Relaxed surfaces of CaNi4Ga2 (P42/mnm)

Miller indices refer to the conventional cell with roughly a = 7.3 Å, c = 3.8 Å. A slab's termination, or an adsorbate's site, needn't be the most stable one. Unless it was free, the lattice is the bulk crystal's, which may come from another functional.

A (310) slab with H added as an adsorbate (Ca16Ga32HNi64), relaxed in RPBE with the first 66 atoms held:
113
Lattice="7.7265 0 0 0 23.3096 0 0 0 24.0914" pbc="T T F"
Ga 1.932 22.992 6.211
Ga 5.795 22.992 6.211
Ni 1.932 6.903 6.943
Ni 5.795 6.903 6.943
Ga 0 19.971 6.903
Ga 3.863 19.971 6.903
Ca 1.932 13.383 7.041
Ca 5.795 13.383 7.041
Ca 0 2.213 7.12
Ca 3.863 2.213 7.12
Ga 0 8.308 7.296
Ga 3.863 8.308 7.296
Ni 0 17.075 7.284
Ni 3.863 17.075 7.284
Ni 1.932 18.536 7.283
Ni 5.795 18.536 7.283
Ni 0 22.449 7.373
Ni 3.863 22.449 7.373
Ni 0 5.7 7.642
Ni 3.863 5.7 7.642
Ni 0 11.158 7.745
Ni 3.863 11.158 7.745
Ni 1.932 9.569 7.924
Ni 5.795 9.569 7.924
Ni 1.932 20.974 8.06
Ni 5.795 20.974 8.06
Ga 1.932 4.403 8.238
Ga 5.795 4.403 8.238
Ga 1.932 16.315 8.5
Ga 5.795 16.315 8.5
Ni 1.932 0.098 8.748
Ni 5.795 0.098 8.748
Ga 0 12.997 9.32
Ga 3.863 12.997 9.32
Ni 1.932 11.47 9.398
Ni 5.795 11.47 9.398
Ni 0 9.644 9.584
Ni 3.863 9.644 9.584
Ni 0 15.425 9.594
Ni 3.863 15.425 9.594
Ca 0 18.577 9.62
Ca 3.863 18.577 9.62
Ca 1.932 7.024 9.66
Ca 5.795 7.024 9.66
Ni 0 21.916 9.697
Ni 3.863 21.916 9.697
Ga 0 1.116 9.849
Ga 3.863 1.116 9.849
Ni 0 4.285 9.834
Ni 3.863 4.285 9.834
Ni 1.932 2.58 9.915
Ni 5.795 2.58 9.915
Ni 1.932 13.959 10.487
Ni 5.795 13.959 10.487
Ga 1.932 20.728 10.538
Ga 5.795 20.728 10.538
Ga 1.932 9.575 11.053
Ga 5.795 9.575 11.053
Ni 1.932 16.344 11.104
Ni 5.795 16.344 11.104
Ni 1.932 4.413 11.677
Ni 5.795 4.413 11.677
Ga 0 5.877 11.742
Ga 3.863 5.877 11.742
Ni 0 2.708 11.757
Ni 3.863 2.708 11.757
Ni 0.001 8.385 11.894
Ni 3.863 8.386 11.895
Ca 1.931 23.276 11.928
Ca 5.795 23.279 11.928
Ca 0.001 11.732 11.974
Ca 3.863 11.728 11.976
Ni -0.001 14.911 12.025
Ni 3.864 14.873 11.998
Ni 0.005 20.557 12.049
Ni 3.86 20.664 11.999
Ga 7.725 17.345 12.211
Ni 1.942 18.832 12.186
Ni 5.786 18.833 12.19
Ga 3.863 17.298 12.274
Ni 1.931 6.9 12.842
Ni 5.796 6.901 12.84
Ga 1.931 13.995 13.096
Ga 5.797 13.985 13.089
Ga 1.932 2.586 13.356
Ga 5.794 2.59 13.358
Ni 1.932 9.334 13.532
Ni 5.795 9.336 13.531
Ni 5.787 20.751 13.646
Ni 1.939 20.733 13.658
Ni 3.869 19.146 13.839
Ni 3.865 1.288 13.948
Ni 7.725 1.286 13.938
Ni 7.716 19.08 13.96
Ni 0 7.863 14.221
Ni 3.864 7.855 14.218
Ni 1.935 11.772 14.309
Ni 5.792 11.772 14.313
Ni 0 13.239 14.311
Ni 3.865 13.243 14.313
Ga 0.003 21.981 14.291
Ga 3.86 21.993 14.305
Ca 0.002 4.783 14.472
Ca 3.861 4.782 14.472
Ca 1.897 16.93 14.542
Ca 5.825 16.911 14.535
Ni 1.927 0.091 14.641
Ni 5.799 0.079 14.639
Ga 0 10.344 14.69
Ga 3.864 10.335 14.691
H 7.714 18.084 15.247
Ga 1.931 7.312 15.381
Ga 5.796 7.3 15.378

A (310) slab with H added as an adsorbate (Ca16Ga32HNi64), relaxed in RPBE with the first 66 atoms held:
113
Lattice="7.7265 0 0 0 23.3096 0 0 0 24.0914" pbc="T T F"
Ga 1.932 22.992 6.211
Ga 5.795 22.992 6.211
Ni 1.932 6.903 6.943
Ni 5.795 6.903 6.943
Ga 0 19.971 6.903
Ga 3.863 19.971 6.903
Ca 1.932 13.383 7.041
Ca 5.795 13.383 7.041
Ca 0 2.213 7.12
Ca 3.863 2.213 7.12
Ga 0 8.308 7.296
Ga 3.863 8.308 7.296
Ni 0 17.075 7.284
Ni 3.863 17.075 7.284
Ni 1.932 18.536 7.283
Ni 5.795 18.536 7.283
Ni 0 22.449 7.373
Ni 3.863 22.449 7.373
Ni 0 5.7 7.642
Ni 3.863 5.7 7.642
Ni 0 11.158 7.745
Ni 3.863 11.158 7.745
Ni 1.932 9.569 7.924
Ni 5.795 9.569 7.924
Ni 1.932 20.974 8.06
Ni 5.795 20.974 8.06
Ga 1.932 4.403 8.238
Ga 5.795 4.403 8.238
Ga 1.932 16.315 8.5
Ga 5.795 16.315 8.5
Ni 1.932 0.098 8.748
Ni 5.795 0.098 8.748
Ga 0 12.997 9.32
Ga 3.863 12.997 9.32
Ni 1.932 11.47 9.398
Ni 5.795 11.47 9.398
Ni 0 9.644 9.584
Ni 3.863 9.644 9.584
Ni 0 15.425 9.594
Ni 3.863 15.425 9.594
Ca 0 18.577 9.62
Ca 3.863 18.577 9.62
Ca 1.932 7.024 9.66
Ca 5.795 7.024 9.66
Ni 0 21.916 9.697
Ni 3.863 21.916 9.697
Ga 0 1.116 9.849
Ga 3.863 1.116 9.849
Ni 0 4.285 9.834
Ni 3.863 4.285 9.834
Ni 1.932 2.58 9.915
Ni 5.795 2.58 9.915
Ni 1.932 13.959 10.487
Ni 5.795 13.959 10.487
Ga 1.932 20.728 10.538
Ga 5.795 20.728 10.538
Ga 1.932 9.575 11.053
Ga 5.795 9.575 11.053
Ni 1.932 16.344 11.104
Ni 5.795 16.344 11.104
Ni 1.932 4.413 11.677
Ni 5.795 4.413 11.677
Ga 0 5.877 11.742
Ga 3.863 5.877 11.742
Ni 0 2.708 11.757
Ni 3.863 2.708 11.757
Ni -0.001 8.386 11.895
Ni 3.864 8.386 11.895
Ca 1.937 23.266 11.944
Ca 5.793 23.289 11.918
Ca 0.014 11.726 11.973
Ca 3.849 11.726 11.973
Ni 3.864 14.868 11.991
Ni 7.724 14.883 11.995
Ni 0.007 20.656 12.018
Ni 3.842 20.667 12.033
Ni 1.952 18.835 12.159
Ni 5.815 18.835 12.207
Ga 0.015 17.315 12.27
Ga 3.864 17.294 12.268
Ni 1.931 6.903 12.841
Ni 5.795 6.898 12.842
Ga 5.796 13.943 13.057
Ga 1.929 14.034 13.123
Ga 1.933 2.59 13.356
Ga 5.794 2.595 13.356
Ni 1.931 9.34 13.529
Ni 5.795 9.332 13.531
Ni 5.792 20.796 13.623
Ni 3.867 1.292 13.946
Ni 7.724 1.296 13.942
Ni 3.959 19.111 13.854
Ni 7.679 19.126 13.905
Ni 1.949 20.582 13.855
Ni 0.001 7.861 14.221
Ni 3.862 7.858 14.22
Ga 0.028 22.012 14.246
Ni 1.933 11.781 14.315
Ni 5.793 11.762 14.307
Ni 3.868 13.239 14.307
Ni 7.72 13.233 14.309
Ga 3.836 22.008 14.289
Ca 0 4.785 14.472
Ca 3.864 4.785 14.473
Ca 5.809 16.771 14.503
Ni 5.797 0.079 14.631
Ca 1.942 17.083 14.607
Ni 1.928 0.12 14.679
Ga 0.003 10.341 14.69
Ga 3.86 10.337 14.69
H 1.219 19.438 14.882
Ga 1.932 7.307 15.38
Ga 5.795 7.309 15.379

A (310) slab with H added as an adsorbate (Ca16Ga32HNi64), relaxed in RPBE with the first 66 atoms held:
113
Lattice="7.7265 0 0 0 23.3096 0 0 0 24.0914" pbc="T T F"
Ga 1.932 22.992 6.211
Ga 5.795 22.992 6.211
Ni 1.932 6.903 6.943
Ni 5.795 6.903 6.943
Ga 0 19.971 6.903
Ga 3.863 19.971 6.903
Ca 1.932 13.383 7.041
Ca 5.795 13.383 7.041
Ca 0 2.213 7.12
Ca 3.863 2.213 7.12
Ga 0 8.308 7.296
Ga 3.863 8.308 7.296
Ni 0 17.075 7.284
Ni 3.863 17.075 7.284
Ni 1.932 18.536 7.283
Ni 5.795 18.536 7.283
Ni 0 22.449 7.373
Ni 3.863 22.449 7.373
Ni 0 5.7 7.642
Ni 3.863 5.7 7.642
Ni 0 11.158 7.745
Ni 3.863 11.158 7.745
Ni 1.932 9.569 7.924
Ni 5.795 9.569 7.924
Ni 1.932 20.974 8.06
Ni 5.795 20.974 8.06
Ga 1.932 4.403 8.238
Ga 5.795 4.403 8.238
Ga 1.932 16.315 8.5
Ga 5.795 16.315 8.5
Ni 1.932 0.098 8.748
Ni 5.795 0.098 8.748
Ga 0 12.997 9.32
Ga 3.863 12.997 9.32
Ni 1.932 11.47 9.398
Ni 5.795 11.47 9.398
Ni 0 9.644 9.584
Ni 3.863 9.644 9.584
Ni 0 15.425 9.594
Ni 3.863 15.425 9.594
Ca 0 18.577 9.62
Ca 3.863 18.577 9.62
Ca 1.932 7.024 9.66
Ca 5.795 7.024 9.66
Ni 0 21.916 9.697
Ni 3.863 21.916 9.697
Ga 0 1.116 9.849
Ga 3.863 1.116 9.849
Ni 0 4.285 9.834
Ni 3.863 4.285 9.834
Ni 1.932 2.58 9.915
Ni 5.795 2.58 9.915
Ni 1.932 13.959 10.487
Ni 5.795 13.959 10.487
Ga 1.932 20.728 10.538
Ga 5.795 20.728 10.538
Ga 1.932 9.575 11.053
Ga 5.795 9.575 11.053
Ni 1.932 16.344 11.104
Ni 5.795 16.344 11.104
Ni 1.932 4.413 11.677
Ni 5.795 4.413 11.677
Ga 0 5.877 11.742
Ga 3.863 5.877 11.742
Ni 0 2.708 11.757
Ni 3.863 2.708 11.757
Ni 0 8.384 11.894
Ni 3.863 8.386 11.9
Ca 0 11.725 11.973
Ca 3.863 11.722 11.972
Ni 0 14.877 11.997
Ni 3.863 14.863 11.988
Ni 0 20.633 12.001
Ni 3.863 20.652 12.006
Ca 1.913 23.272 11.979
Ca 5.814 23.272 11.979
Ni 1.944 18.822 12.186
Ni 5.782 18.822 12.186
Ga 0 17.31 12.262
Ga 3.863 17.284 12.26
Ni 1.934 6.895 12.846
Ni 5.793 6.895 12.846
Ga 1.932 13.98 13.088
Ga 5.795 13.98 13.088
Ga 1.988 2.596 13.346
Ga 5.738 2.596 13.346
Ni 1.933 9.331 13.53
Ni 5.794 9.331 13.53
Ni 1.999 20.725 13.663
Ni 5.727 20.725 13.663
Ni 0 19.132 13.842
Ni 3.863 19.102 13.841
Ni 3.863 1.244 14.012
Ni 0 1.535 14.023
Ni 0 7.85 14.216
Ni 3.863 7.858 14.229
Ni 1.928 11.767 14.311
Ni 5.799 11.767 14.311
Ni 0 13.238 14.31
Ni 3.863 13.227 14.308
Ga 0 21.72 14.377
Ga 3.863 22.094 14.362
Ca 0 4.735 14.459
Ca 3.863 4.821 14.486
Ca 1.928 16.893 14.542
Ca 5.799 16.893 14.542
Ni 1.744 0.047 14.73
Ni 5.983 0.047 14.73
Ga 0 10.329 14.688
Ga 3.863 10.341 14.689
H 0 0.666 15.371
Ga 1.924 7.309 15.385
Ga 5.802 7.309 15.385

A (310) slab with NH2 added as an adsorbate (Ca16Ga32H2NNi64), relaxed in RPBE with the first 66 atoms held:
115
Lattice="7.7265 0 0 0 23.3096 0 0 0 24.0914" pbc="T T F"
Ga 1.932 22.992 6.211
Ga 5.795 22.992 6.211
Ni 1.932 6.903 6.943
Ni 5.795 6.903 6.943
Ga 0 19.971 6.903
Ga 3.863 19.971 6.903
Ca 1.932 13.383 7.041
Ca 5.795 13.383 7.041
Ca 0 2.213 7.12
Ca 3.863 2.213 7.12
Ga 0 8.308 7.296
Ga 3.863 8.308 7.296
Ni 0 17.075 7.284
Ni 3.863 17.075 7.284
Ni 1.932 18.536 7.283
Ni 5.795 18.536 7.283
Ni 0 22.449 7.373
Ni 3.863 22.449 7.373
Ni 0 5.7 7.642
Ni 3.863 5.7 7.642
Ni 0 11.158 7.745
Ni 3.863 11.158 7.745
Ni 1.932 9.569 7.924
Ni 5.795 9.569 7.924
Ni 1.932 20.974 8.06
Ni 5.795 20.974 8.06
Ga 1.932 4.403 8.238
Ga 5.795 4.403 8.238
Ga 1.932 16.315 8.5
Ga 5.795 16.315 8.5
Ni 1.932 0.098 8.748
Ni 5.795 0.098 8.748
Ga 0 12.997 9.32
Ga 3.863 12.997 9.32
Ni 1.932 11.47 9.398
Ni 5.795 11.47 9.398
Ni 0 9.644 9.584
Ni 3.863 9.644 9.584
Ni 0 15.425 9.594
Ni 3.863 15.425 9.594
Ca 0 18.577 9.62
Ca 3.863 18.577 9.62
Ca 1.932 7.024 9.66
Ca 5.795 7.024 9.66
Ni 0 21.916 9.697
Ni 3.863 21.916 9.697
Ga 0 1.116 9.849
Ga 3.863 1.116 9.849
Ni 0 4.285 9.834
Ni 3.863 4.285 9.834
Ni 1.932 2.58 9.915
Ni 5.795 2.58 9.915
Ni 1.932 13.959 10.487
Ni 5.795 13.959 10.487
Ga 1.932 20.728 10.538
Ga 5.795 20.728 10.538
Ga 1.932 9.575 11.053
Ga 5.795 9.575 11.053
Ni 1.932 16.344 11.104
Ni 5.795 16.344 11.104
Ni 1.932 4.413 11.677
Ni 5.795 4.413 11.677
Ga 0 5.877 11.742
Ga 3.863 5.877 11.742
Ni 0 2.708 11.757
Ni 3.863 2.708 11.757
Ni 0 8.384 11.896
Ni 3.863 8.384 11.896
Ca 1.933 23.292 11.924
Ca 5.793 23.292 11.924
Ca 0 11.719 11.955
Ca 3.863 11.719 11.97
Ni 0 14.894 12.006
Ni 3.863 14.874 11.991
Ni 0 20.683 11.978
Ni 3.863 20.657 12.002
Ni 1.94 18.831 12.208
Ni 5.786 18.831 12.208
Ga 0 17.325 12.272
Ga 3.863 17.287 12.357
Ni 1.93 6.892 12.843
Ni 5.797 6.892 12.843
Ga 1.927 13.971 13.072
Ga 5.799 13.971 13.072
Ga 1.932 2.597 13.359
Ga 5.795 2.597 13.359
Ni 1.93 9.322 13.529
Ni 5.797 9.322 13.529
Ni 1.94 20.77 13.635
Ni 5.786 20.77 13.635
Ni 0 19.242 13.809
Ni 0 1.303 13.947
Ni 3.863 19.181 13.863
Ni 3.863 1.306 13.953
Ni 3.863 7.839 14.218
Ni 0 7.854 14.222
Ni 1.954 11.753 14.298
Ni 5.773 11.753 14.298
Ni 0 13.162 14.278
Ni 3.863 13.242 14.296
Ga 0 22.004 14.299
Ga 3.863 22.015 14.303
Ca 0 4.784 14.475
Ca 3.863 4.78 14.476
Ni 1.929 0.102 14.639
Ni 5.798 0.102 14.639
Ga 0 10.344 14.676
Ga 3.863 10.306 14.689
Ca 1.799 16.813 14.703
Ca 5.928 16.813 14.703
Ga 1.931 7.305 15.383
Ga 5.796 7.305 15.383
N 0 16.679 16.244
H 0 15.831 16.825
H 0 17.448 16.925

A (310) slab with NH2 added as an adsorbate (Ca16Ga32H2NNi64), relaxed in RPBE with the first 66 atoms held:
115
Lattice="7.7265 0 0 0 23.3096 0 0 0 24.0914" pbc="T T F"
Ga 1.932 22.992 6.211
Ga 5.795 22.992 6.211
Ni 1.932 6.903 6.943
Ni 5.795 6.903 6.943
Ga 0 19.971 6.903
Ga 3.863 19.971 6.903
Ca 1.932 13.383 7.041
Ca 5.795 13.383 7.041
Ca 0 2.213 7.12
Ca 3.863 2.213 7.12
Ga 0 8.308 7.296
Ga 3.863 8.308 7.296
Ni 0 17.075 7.284
Ni 3.863 17.075 7.284
Ni 1.932 18.536 7.283
Ni 5.795 18.536 7.283
Ni 0 22.449 7.373
Ni 3.863 22.449 7.373
Ni 0 5.7 7.642
Ni 3.863 5.7 7.642
Ni 0 11.158 7.745
Ni 3.863 11.158 7.745
Ni 1.932 9.569 7.924
Ni 5.795 9.569 7.924
Ni 1.932 20.974 8.06
Ni 5.795 20.974 8.06
Ga 1.932 4.403 8.238
Ga 5.795 4.403 8.238
Ga 1.932 16.315 8.5
Ga 5.795 16.315 8.5
Ni 1.932 0.098 8.748
Ni 5.795 0.098 8.748
Ga 0 12.997 9.32
Ga 3.863 12.997 9.32
Ni 1.932 11.47 9.398
Ni 5.795 11.47 9.398
Ni 0 9.644 9.584
Ni 3.863 9.644 9.584
Ni 0 15.425 9.594
Ni 3.863 15.425 9.594
Ca 0 18.577 9.62
Ca 3.863 18.577 9.62
Ca 1.932 7.024 9.66
Ca 5.795 7.024 9.66
Ni 0 21.916 9.697
Ni 3.863 21.916 9.697
Ga 0 1.116 9.849
Ga 3.863 1.116 9.849
Ni 0 4.285 9.834
Ni 3.863 4.285 9.834
Ni 1.932 2.58 9.915
Ni 5.795 2.58 9.915
Ni 1.932 13.959 10.487
Ni 5.795 13.959 10.487
Ga 1.932 20.728 10.538
Ga 5.795 20.728 10.538
Ga 1.932 9.575 11.053
Ga 5.795 9.575 11.053
Ni 1.932 16.344 11.104
Ni 5.795 16.344 11.104
Ni 1.932 4.413 11.677
Ni 5.795 4.413 11.677
Ga 0 5.877 11.742
Ga 3.863 5.877 11.742
Ni 0 2.708 11.757
Ni 3.863 2.708 11.757
Ni 0 8.384 11.897
Ni 3.863 8.385 11.898
Ca 1.934 23.282 11.923
Ca 5.793 23.283 11.923
Ca 0 11.722 11.97
Ca 3.863 11.714 11.968
Ni 3.863 14.875 11.993
Ni 0.001 20.549 12.034
Ni 3.863 20.652 11.997
Ni 0 14.936 12.056
Ga 7.725 17.379 12.197
Ni 1.947 18.831 12.203
Ni 5.78 18.832 12.205
Ga 3.864 17.294 12.312
Ni 1.932 6.895 12.843
Ni 5.795 6.894 12.843
Ga 1.937 13.95 13.063
Ga 5.79 13.947 13.061
Ga 1.933 2.589 13.356
Ga 5.794 2.59 13.356
Ni 1.933 9.327 13.53
Ni 5.794 9.326 13.531
Ni 1.944 20.763 13.631
Ni 5.783 20.766 13.627
Ni 0 1.292 13.938
Ni 3.865 19.152 13.86
Ni 3.863 1.294 13.951
Ni 0.001 19.142 13.97
Ni 0 7.85 14.221
Ni 3.863 7.851 14.222
Ni 1.925 11.762 14.309
Ni 5.801 11.761 14.308
Ni 3.863 13.22 14.306
Ni 0 13.255 14.298
Ga 0.001 21.995 14.272
Ga 3.863 21.995 14.317
Ca -0.001 4.778 14.47
Ca 3.862 4.781 14.471
Ca 1.802 16.779 14.516
Ca 5.922 16.764 14.52
Ni 1.929 0.088 14.634
Ni 5.798 0.088 14.633
Ga 0 10.327 14.688
Ga 3.863 10.334 14.687
Ga 1.932 7.303 15.383
Ga 5.795 7.302 15.382
N 7.715 18.02 15.703
H 6.93 18.417 16.24
H 0.766 18.388 16.27
